Relaxed point defects in GdHfGe (P4/nmm)

Each is one defect in a periodic cell, named by the atoms that it adds and removes. Nearby atoms may have rearranged, and its site needn't be the most stable one. Unless it was free, the lattice is the bulk crystal's, which may come from another functional.

One Gd vacancy (Gd19Ge20Hf20, net moment 0.7 μB), relaxed in r2SCAN:
59
Lattice="8.3725 4.1862 0 -4.1862 8.3725 0 0 0 15.8882" pbc="T T T"
Ge -1.048 3.139 1.955
Ge 3.139 3.141 1.955
Ge -1.045 7.326 1.955
Ge 3.14 7.326 1.953
Ge 3.14 11.511 1.955
Gd 1.047 1.047 2.822
Gd 1.05 5.233 2.796
Gd 5.233 5.236 2.796
Gd 1.046 9.416 2.796
Gd 5.229 9.419 2.796
Gd 3.14 7.326 5.139
Gd -1.035 3.135 5.15
Gd 3.135 3.128 5.15
Gd -1.058 7.331 5.15
Gd 3.145 11.524 5.15
Ge 1.044 5.212 5.982
Ge 5.254 5.23 5.982
Ge 1.026 9.422 5.982
Ge 5.236 9.44 5.982
Ge 1.047 1.047 6.07
Hf 5.233 3.14 7.924
Hf -1.047 5.233 7.924
Hf 3.141 5.23 7.922
Hf 1.044 7.325 7.922
Hf 5.236 7.327 7.922
Hf 3.138 9.422 7.922
Hf 1.047 3.141 8.052
Hf 7.324 5.233 8.052
Hf -3.14 7.324 8.052
Hf -1.045 9.419 8.052
Ge -1.085 3.18 9.9
Ge 3.18 3.178 9.9
Ge -1.008 7.286 9.9
Ge 3.14 7.326 9.867
Ge 3.099 11.474 9.9
Gd 5.205 5.24 10.718
Gd 1.053 5.26 10.718
Gd 1.074 9.412 10.718
Gd 5.226 9.392 10.718
Gd -1.018 3.101 13.059
Gd 3.101 3.111 13.059
Gd 3.14 7.326 13.08
Gd -1.075 7.365 13.059
Gd 3.178 11.54 13.059
Ge 1.036 5.224 13.892
Ge 5.242 5.223 13.892
Ge 1.038 9.429 13.892
Ge 5.243 9.428 13.892
Ge 1.047 1.047 13.986
Hf 1.045 3.15 15.884
Hf 5.233 3.14 15.867
Hf -1.047 5.233 15.867
Hf 3.147 5.232 15.863
Hf 7.316 5.231 15.884
Hf -3.138 7.316 15.884
Hf 1.046 7.318 15.863
Hf 5.233 7.333 15.863
Hf -1.036 9.421 15.884
Hf 3.132 9.419 15.863

One Hf vacancy (Gd20Ge20Hf19, net moment 4.5 μB), relaxed in r2SCAN:
59
Lattice="8.3725 4.1862 0 -4.1862 8.3725 0 0 0 15.8882" pbc="T T T"
Hf 1.212 2.933 0
Hf 5.026 2.972 0.002
Hf -0.969 5.216 0.028
Hf 3.063 5.25 0.028
Hf 5.233 7.326 0.001
Hf -2.933 7.494 0.002
Hf 0.882 7.533 0
Ge -0.997 3.107 1.9
Ge 3.09 7.359 1.9
Ge 3.14 11.512 1.903
Ge 3.133 3.193 2.028
Ge -1.04 7.272 2.028
Gd 1.079 1.041 2.808
Gd 1.047 5.233 2.812
Gd 5.23 5.243 2.788
Gd 1.014 9.425 2.808
Gd 5.235 9.409 2.788
Gd -1.047 3.134 5.135
Gd 3.142 3.14 5.149
Gd -1.049 7.326 5.149
Gd 3.141 7.331 5.135
Gd 3.14 11.512 5.135
Ge 1.038 1.048 5.977
Ge 1.047 5.233 5.977
Ge 5.234 5.233 5.973
Ge 1.055 9.418 5.977
Ge 5.232 9.419 5.973
Hf 1.043 3.143 7.944
Hf 5.236 3.142 7.943
Hf -1.047 5.23 7.946
Hf 3.141 5.235 7.946
Hf 7.323 5.234 7.944
Hf -3.143 7.324 7.943
Hf 1.05 7.322 7.944
Hf 5.233 7.326 7.947
Hf -1.047 9.419 7.944
Hf 3.143 9.418 7.944
Ge -1.046 3.141 9.912
Ge 3.14 3.147 9.908
Ge -1.047 7.319 9.908
Ge 3.139 7.325 9.912
Ge 3.14 11.512 9.905
Gd 1.045 1.048 10.738
Gd 1.048 9.418 10.738
Gd 1.047 5.233 10.753
Gd 5.227 5.234 10.753
Gd 5.239 9.418 10.753
Gd -1.057 3.138 13.105
Gd 3.133 3.105 13.086
Gd 3.15 7.328 13.105
Gd -1.04 7.361 13.086
Gd 3.14 11.512 13.081
Ge 0.993 1.04 13.86
Ge 1.1 9.426 13.86
Ge 1.047 5.233 13.984
Ge 5.199 5.182 13.99
Ge 5.267 9.47 13.99
Hf 7.307 5.157 15.861
Hf 3.158 9.495 15.861

One Ge vacancy (Gd20Ge19Hf20, net moment 6 μB), relaxed in r2SCAN:
59
Lattice="8.3725 4.1862 0 -4.1862 8.3725 0 0 0 15.8882" pbc="T T T"
Ge -1.048 3.143 1.952
Ge 3.143 3.141 1.952
Ge -1.045 7.323 1.952
Ge 3.14 7.326 1.955
Ge 3.137 11.511 1.952
Gd 1.047 1.047 2.796
Gd 1.05 5.223 2.786
Gd 5.242 5.236 2.786
Gd 1.037 9.416 2.786
Gd 5.23 9.428 2.786
Gd -1.098 3.202 5.12
Gd 3.202 3.191 5.12
Gd -0.995 7.264 5.12
Gd 3.14 7.326 5.126
Gd 3.077 11.46 5.12
Ge 1.053 5.213 5.953
Ge 5.252 5.24 5.953
Ge 1.027 9.412 5.953
Ge 5.226 9.439 5.953
Hf 1.049 3.127 7.925
Hf 5.233 3.14 7.934
Hf -1.047 5.233 7.934
Hf 3.13 5.218 7.93
Hf 7.339 5.235 7.925
Hf -3.142 7.339 7.925
Hf 1.032 7.335 7.93
Hf 5.247 7.316 7.93
Hf -1.059 9.417 7.925
Hf 3.149 9.434 7.93
Ge -1.04 3.138 9.906
Ge 3.138 3.133 9.906
Ge -1.053 7.328 9.906
Ge 3.14 7.326 9.879
Ge 3.142 11.519 9.906
Gd 1.047 1.047 10.727
Gd 1.046 5.237 10.725
Gd 5.229 5.232 10.725
Gd 1.05 9.42 10.725
Gd 5.233 9.415 10.725
Gd -1.047 3.139 13.078
Gd 3.139 3.14 13.078
Gd -1.046 7.326 13.078
Gd 3.14 7.326 13.079
Gd 3.14 11.512 13.078
Ge 1.047 1.047 13.922
Ge 1.045 5.231 13.914
Ge 5.234 5.231 13.914
Ge 1.045 9.42 13.914
Ge 5.234 9.421 13.914
Hf 1.048 3.14 15.879
Hf 5.233 3.14 15.882
Hf -1.047 5.233 15.882
Hf 3.141 5.234 15.876
Hf 7.325 5.234 15.879
Hf -3.141 7.325 15.879
Hf 1.047 7.324 15.876
Hf 5.232 7.328 15.876
Hf -1.046 9.418 15.879
Hf 3.138 9.418 15.876
